Relaxed surfaces of Mg5ZnGa2 (I4/mcm)

Miller indices refer to the conventional cell with roughly a = 10.6 Å, c = 5.5 Å. A slab's termination, or an adsorbate's site, needn't be the most stable one. Unless it was free, the lattice is the bulk crystal's, which may come from another functional.

A (101) slab (12 Ga, 30 Mg and 6 Zn atoms), relaxed in r2SCAN:
48
Lattice="8.0455 0 0 0.9143 7.9934 0 0 0 28.0821" pbc="T T F"
Mg 3.906 0.336 7.506
Mg 5.974 5.298 7.732
Mg 2.835 3.433 7.951
Ga 0.67 5.15 8.021
Zn 1.347 1.032 8.172
Mg 7.746 7.907 8.269
Ga 5.414 2.411 8.356
Mg 2.886 6.429 8.915
Mg 7.891 2.925 9.542
Ga 5.392 7.062 10.073
Mg 4.976 4.325 10.278
Mg 3.011 1.493 10.404
Zn 0.429 0.282 10.52
Mg 7.895 5.861 10.697
Ga 2.105 4.2 10.783
Mg 5.895 1.223 11.242
Mg 3.03 6.678 12.061
Ga 6.742 3.703 12.432
Mg 0.961 2.015 12.707
Mg 3.981 3.606 12.792
Zn 8.479 7.568 12.852
Mg 5.9 6.397 13.01
Ga 3.559 0.84 13.255
Mg 0.976 4.899 13.678
Mg 6.155 1.463 14.404
Ga 3.572 5.522 14.828
Mg 2.146 7.958 15.073
Zn 7.612 6.788 15.231
Mg 3.15 2.756 15.29
Mg 6.17 4.346 15.375
Ga 0.389 2.659 15.65
Mg 5.016 7.677 16.022
Mg 1.236 5.139 16.84
Ga 5.026 2.162 17.299
Mg 7.282 0.501 17.386
Zn 6.702 6.08 17.562
Mg 4.12 4.869 17.678
Mg 2.155 2.037 17.804
Ga 2.654 7.294 18.009
Mg 7.286 3.437 18.54
Mg 5.159 7.926 19.167
Ga 1.717 3.951 19.726
Mg 8.345 6.448 19.813
Zn 5.784 5.33 19.91
Ga 6.461 1.212 20.061
Mg 4.296 2.929 20.131
Mg 1.157 1.064 20.35
Mg 3.225 6.026 20.576

A (001) slab (16 Ga, 40 Mg and 8 Zn atoms), relaxed in r2SCAN:
64
Lattice="10.712 0 0 0 10.712 0 0 0 25.1689" pbc="T T F"
Mg 0 5.356 6.969
Zn 0 0 7.249
Ga 1.763 3.59 8.394
Ga 8.949 7.122 8.394
Mg 9.935 2.387 8.484
Mg 0.777 8.325 8.484
Mg 2.333 0.817 8.634
Mg 7.678 4.624 8.607
Mg 3.034 6.088 8.607
Mg 8.379 9.895 8.634
Ga 7.235 1.918 8.826
Mg 4.506 3.056 8.775
Mg 6.206 7.656 8.775
Ga 3.477 8.794 8.826
Mg 5.356 0 9.544
Mg 0 5.356 9.795
Zn 0 0 9.966
Zn 5.356 5.356 10.02
Mg 0.854 2.372 11.168
Ga 8.948 3.611 11.172
Ga 1.764 7.101 11.172
Mg 9.858 8.34 11.168
Mg 8.356 0.846 11.29
Ga 3.612 1.739 11.304
Mg 2.992 4.502 11.269
Mg 7.72 6.21 11.269
Ga 7.1 8.973 11.304
Mg 2.356 9.866 11.29
Mg 6.202 3.01 11.37
Mg 4.51 7.702 11.37
Mg 5.356 0 12.525
Zn 0 0 12.551
Mg 0 5.356 12.644
Zn 5.356 5.356 12.618
Mg 9.866 2.346 13.799
Mg 0.846 8.366 13.799
Mg 2.364 0.854 13.9
Ga 1.744 3.617 13.865
Mg 7.712 4.51 13.879
Mg 3 6.202 13.879
Ga 8.968 7.095 13.865
Mg 8.348 9.858 13.9
Ga 7.12 1.745 13.997
Mg 4.502 2.984 14.001
Mg 6.21 7.728 14.001
Ga 3.592 8.967 13.997
Zn 0 0 15.149
Zn 5.356 5.356 15.203
Mg 5.356 0 15.374
Mg 0 5.356 15.625
Ga 8.833 3.438 16.343
Ga 1.879 7.274 16.343
Mg 0.85 2.3 16.394
Mg 9.862 8.412 16.394
Mg 3.023 4.539 16.535
Mg 7.689 6.173 16.535
Mg 8.39 0.732 16.562
Mg 2.322 9.98 16.562
Mg 6.133 2.969 16.685
Mg 4.579 7.743 16.685
Ga 3.593 1.766 16.775
Ga 7.119 8.946 16.775
Zn 5.356 5.356 17.92
Mg 5.356 0 18.2

A (112) slab (20 Ga, 50 Mg and 10 Zn atoms), relaxed in r2SCAN:
80
Lattice="8.0455 0 0 0 15.1491 0 0 0 27.8047" pbc="T T F"
Mg 6.148 11.362 7.242
Mg 0.982 9.889 7.509
Ga 3.356 11.362 7.499
Mg 0.982 12.835 7.509
Mg 3.79 8.747 8.327
Mg 3.79 13.977 8.327
Zn 1.268 7.625 8.988
Zn 1.268 15.098 8.988
Ga 5.119 1.036 9.217
Ga 5.119 6.539 9.217
Mg 6.783 8.692 9.329
Mg 6.783 14.031 9.329
Mg 7.743 2.166 9.747
Mg 4.917 3.787 9.74
Mg 7.743 5.409 9.747
Ga 7.655 11.362 9.689
Mg 4.877 11.362 9.881
Mg 1.862 9.859 10.586
Mg 1.862 12.865 10.586
Ga 1.783 3.787 10.651
Mg 2.88 1.179 10.865
Mg 2.88 6.396 10.865
Ga 4.422 8.82 11.296
Ga 4.422 13.903 11.296
Zn 0.351 7.588 11.432
Zn 0.351 15.135 11.432
Mg 5.804 1.077 12
Mg 5.804 6.497 12
Ga 6.75 3.787 12.084
Mg 6.988 9.848 12.307
Mg 6.988 12.876 12.307
Mg 3.923 3.787 12.497
Mg 4.044 11.362 12.58
Mg 0.93 2.27 13.03
Mg 0.93 5.305 13.03
Ga 1.265 11.362 13.072
Mg 2.133 8.591 13.417
Mg 2.133 14.133 13.417
Ga 3.566 1.395 13.902
Ga 3.566 6.18 13.902
Zn 7.588 7.593 13.902
Zn 7.588 15.131 13.902
Mg 4.998 8.591 14.388
Mg 4.998 14.133 14.388
Ga 5.866 11.362 14.732
Mg 6.201 2.27 14.775
Mg 6.201 5.305 14.775
Mg 3.087 11.362 15.224
Mg 3.209 3.787 15.308
Mg 0.143 9.848 15.497
Mg 0.143 12.876 15.497
Ga 0.381 3.787 15.72
Mg 1.328 1.077 15.804
Mg 1.328 6.497 15.804
Zn 6.78 7.588 16.373
Zn 6.78 15.135 16.373
Ga 2.709 8.82 16.509
Ga 2.709 13.903 16.509
Mg 4.251 1.179 16.94
Mg 4.251 6.396 16.94
Ga 5.348 3.787 17.154
Mg 5.269 9.859 17.219
Mg 5.269 12.865 17.219
Mg 2.254 11.362 17.924
Mg 7.433 2.166 18.057
Mg 2.214 3.787 18.064
Mg 7.433 5.409 18.057
Ga 7.521 11.362 18.116
Mg 0.348 8.692 18.476
Mg 0.348 14.031 18.476
Ga 2.012 1.036 18.588
Ga 2.012 6.539 18.588
Zn 5.863 7.625 18.817
Zn 5.863 15.098 18.817
Mg 3.341 8.747 19.477
Mg 3.341 13.977 19.477
Mg 6.149 9.889 20.296
Ga 3.775 11.362 20.306
Mg 6.149 12.835 20.296
Mg 0.983 11.362 20.562

A (411) slab (20 Ga, 50 Mg and 10 Zn atoms), relaxed in r2SCAN:
80
Lattice="11.1166 0 0 1.1907 11.948 0 0 0 25.0806" pbc="T T F"
Zn 7.71 7.027 7.319
Mg 8.094 0.548 7.358
Mg 3.049 8.587 7.372
Mg 1.109 3.866 7.709
Mg 5.268 5.777 7.679
Ga 11.355 9.614 7.667
Mg 8.221 4.392 7.842
Mg 5.772 11.298 7.756
Ga 2.997 1.678 7.865
Mg 2.222 11.684 7.984
Ga 10.09 2.245 8.087
Mg 5.746 2.314 8.203
Zn 5.859 8.526 8.216
Mg 8.53 9.56 8.154
Ga 2.44 6.14 8.307
Mg 10.534 6.907 8.372
Zn 4.042 9.9 9.546
Mg 3.648 3.736 9.598
Ga 6.532 0.087 9.734
Mg 10.707 11.421 9.735
Ga 10.145 4.483 9.931
Ga 6.246 4.523 10.088
Mg 7.75 6.91 10.098
Mg 1.523 8.505 10.086
Mg 0.793 2.035 10.198
Mg 8.32 2.31 10.299
Mg 4.365 7.138 10.291
Mg 3.503 0.53 10.454
Ga 9.718 8.931 10.642
Mg 1.66 5.256 10.813
Mg 6.587 9.719 10.845
Zn 2.148 11.218 10.788
Mg 5.62 2.263 11.828
Mg 10.612 6.59 11.851
Zn 10.121 0.767 12.027
Ga 2.568 3.005 12.185
Mg 8.779 11.374 12.346
Mg 7.883 4.864 12.397
Mg 3.836 9.688 12.431
Ga 6.129 7.441 12.501
Mg 4.5 5.118 12.65
Ga 2.208 7.365 12.58
Mg 10.675 3.433 12.734
Mg 11.571 9.943 12.683
Ga 5.769 11.801 12.896
Zn 8.142 2.091 13.054
Mg 8.842 8.217 13.23
Mg 1.526 0.595 13.253
Mg 1.75 5.087 14.235
Zn 6.189 3.588 14.292
Mg 6.676 9.551 14.267
Ga 9.735 5.876 14.438
Mg 3.643 2.328 14.627
Mg 9.943 0.549 14.782
Mg 3.972 7.669 14.79
Mg 6.353 0.824 14.882
Mg 6.814 6.302 14.995
Mg 11.704 7.896 14.983
Ga 2.091 10.283 14.993
Ga 9.309 10.324 15.149
Ga 0.614 2.771 15.346
Mg 8.747 3.385 15.346
Zn 4.295 4.906 15.535
Mg 4.689 11.071 15.483
Mg 8.92 7.9 16.709
Ga 5.897 8.666 16.773
Mg 1.4 0.544 16.877
Mg 10.924 5.246 16.927
Zn 2.478 6.28 16.865
Ga 8.173 0.614 16.993
Mg 6.115 3.123 17.096
Ga 4.15 1.181 17.215
Mg 11.233 10.414 17.238
Mg 2.565 3.508 17.325
Ga 8.098 5.193 17.414
Mg 3.069 9.029 17.402
Mg 7.228 10.94 17.372
Mg 10.169 2.31 17.723
Mg 5.288 6.22 17.709
Zn 11.744 7.779 17.762

A (111) slab (20 Ga, 50 Mg and 10 Zn atoms), relaxed in r2SCAN:
80
Lattice="12.0072 0 0 -2.4506 11.7544 0 0 0 25.3455" pbc="T T F"
Ga 5.175 6.656 7.616
Mg 2.234 2.956 7.926
Mg 0.547 6.55 7.916
Mg 5.227 3.928 8.027
Mg 10.533 3.985 7.973
Ga 4.414 1.142 8.055
Mg 6.509 9.046 8.078
Ga 4.104 11.363 8.062
Mg -0.715 11.683 8.103
Zn 0.494 9.284 8.371
Zn 7.841 3.454 8.468
Mg 3.195 8.547 8.539
Mg 9.109 1.033 8.683
Ga 3.045 5.607 8.707
Mg 7.834 6.196 8.83
Mg 9.846 8.587 8.824
Ga -0.122 1.826 9.004
Ga 10.521 6.089 9.873
Mg 2.024 10.988 10.133
Mg 6.366 1.65 10.178
Mg 0.826 4.303 10.16
Mg 8.664 11.167 10.273
Mg 5.101 6.93 10.437
Mg 5.355 10.334 10.442
Zn -0.675 10.278 10.521
Zn 6.536 4.435 10.575
Mg 0.747 7.817 10.721
Mg 9.272 3.616 10.79
Ga 7.511 8.551 10.759
Mg 2.017 1.286 10.931
Mg 3.901 3.701 10.952
Ga 8.723 0.981 11.676
Ga 3.178 8.902 11.701
Mg 10.013 8.419 12.133
Mg 8.063 6.118 12.211
Mg 11.314 1.959 12.309
Mg 2.691 6.201 12.434
Ga 4.382 1.31 12.519
Mg -0.586 5.352 12.474
Zn -1.821 11.25 12.637
Zn 5.374 5.385 12.709
Ga 1.621 3.571 12.826
Mg 0.862 10.434 12.912
Mg 4.139 11.283 12.871
Mg 6.697 2.922 13.036
Mg 7.497 10.517 13.135
Mg 5.547 8.217 13.212
Ga 0.375 7.734 13.645
Ga 9.288 3.9 13.67
Mg 2.103 1.18 14.394
Mg 3.987 3.596 14.414
Mg 8.739 1.265 14.555
Ga 8.049 8.084 14.587
Mg 2.806 8.819 14.624
Zn 11.475 0.446 14.77
Zn 4.228 6.357 14.824
Mg 10.205 6.302 14.904
Mg -1.548 9.706 14.909
Mg 6.897 5.469 15.072
Mg 5.177 0.578 15.186
Mg -0.362 3.231 15.168
Mg 1.529 5.648 15.212
Ga 5.039 10.546 15.473
Ga 6.125 3.055 16.342
Mg 5.714 8.049 16.522
Mg 7.726 10.439 16.516
Ga 0.508 11.028 16.638
Mg 8.902 3.848 16.663
Mg 0.358 8.088 16.806
Zn 10.17 1.427 16.878
Zn 3.059 7.352 16.975
Mg 4.268 4.952 17.242
Mg 0.777 0.954 17.318
Ga 1.589 3.739 17.29
Ga -0.551 5.272 17.284
Mg 9.051 7.59 17.268
Mg 7.478 0.896 17.372
Mg 3.769 1.925 17.42
Mg 3.006 10.086 17.43
Ga -1.622 9.979 17.729

A (321) slab (16 Ga, 40 Mg and 8 Zn atoms), relaxed in r2SCAN with the first 30 atoms held:
64
Lattice="8.0455 0 0 3.4739 14.8452 0 0 0 23.8101" pbc="T T F"
Mg 3.108 4.128 9.951
Zn 4.845 11.551 9.951
Mg 7.219 7.419 10.112
Mg 6.504 13.843 10.074
Mg 1.002 1.455 10.155
Ga 8.355 4.505 10.174
Mg 7.418 10.562 10.601
Mg 9.404 14.737 10.603
Ga 4.993 5.948 11.03
Mg 4.301 8.998 11.049
Mg 6.129 3.034 11.092
Mg 10.318 11.455 11.131
Mg 2.194 6.325 11.254
Zn 3.931 13.747 11.254
Ga 3.566 1.761 11.439
Ga 7.954 13.084 12.371
Zn 7.588 1.098 12.556
Mg 9.325 8.521 12.556
Mg 1.201 3.39 12.679
Mg 5.39 11.811 12.718
Mg 7.219 5.847 12.761
Ga 6.526 8.897 12.78
Mg 2.116 0.109 13.207
Mg 4.101 4.283 13.209
Ga 3.164 10.34 13.636
Mg 5.015 1.002 13.736
Mg 4.301 7.426 13.698
Mg 10.518 13.39 13.655
Zn 6.674 3.294 13.859
Mg 8.411 10.717 13.859
Ga 3.354 4.609 7.254
Zn 6.589 7.275 7.406
Mg 8.51 14.343 7.41
Mg 1.12 2.934 7.507
Ga 2.253 0.077 7.564
Mg 8.255 9.46 7.639
Mg 6.259 12.045 7.605
Mg 9.122 6.158 7.946
Mg 3.16 10.37 8.161
Mg 6.09 4.595 8.287
Ga 6.823 1.607 8.378
Mg 4.061 2.023 8.359
Mg 3.423 13.634 8.444
Mg 4.032 7.062 8.55
Zn 5.676 9.411 8.498
Ga 8.976 12.038 8.669
Ga 9.801 8.587 9.743
Ga 1.718 6.258 14.067
Ga 2.544 2.807 15.141
Zn 5.843 5.434 15.312
Mg 7.487 7.783 15.26
Mg 8.096 1.211 15.366
Ga 4.697 13.238 15.432
Mg 5.429 10.25 15.523
Mg 7.459 12.822 15.451
Mg 8.359 4.475 15.649
Mg 2.397 8.687 15.864
Mg 5.261 2.8 16.205
Mg 3.264 5.385 16.171
Ga 9.267 14.768 16.246
Mg 10.399 11.912 16.303
Mg 3.01 0.502 16.4
Zn 4.93 7.57 16.405
Ga 8.165 10.236 16.556
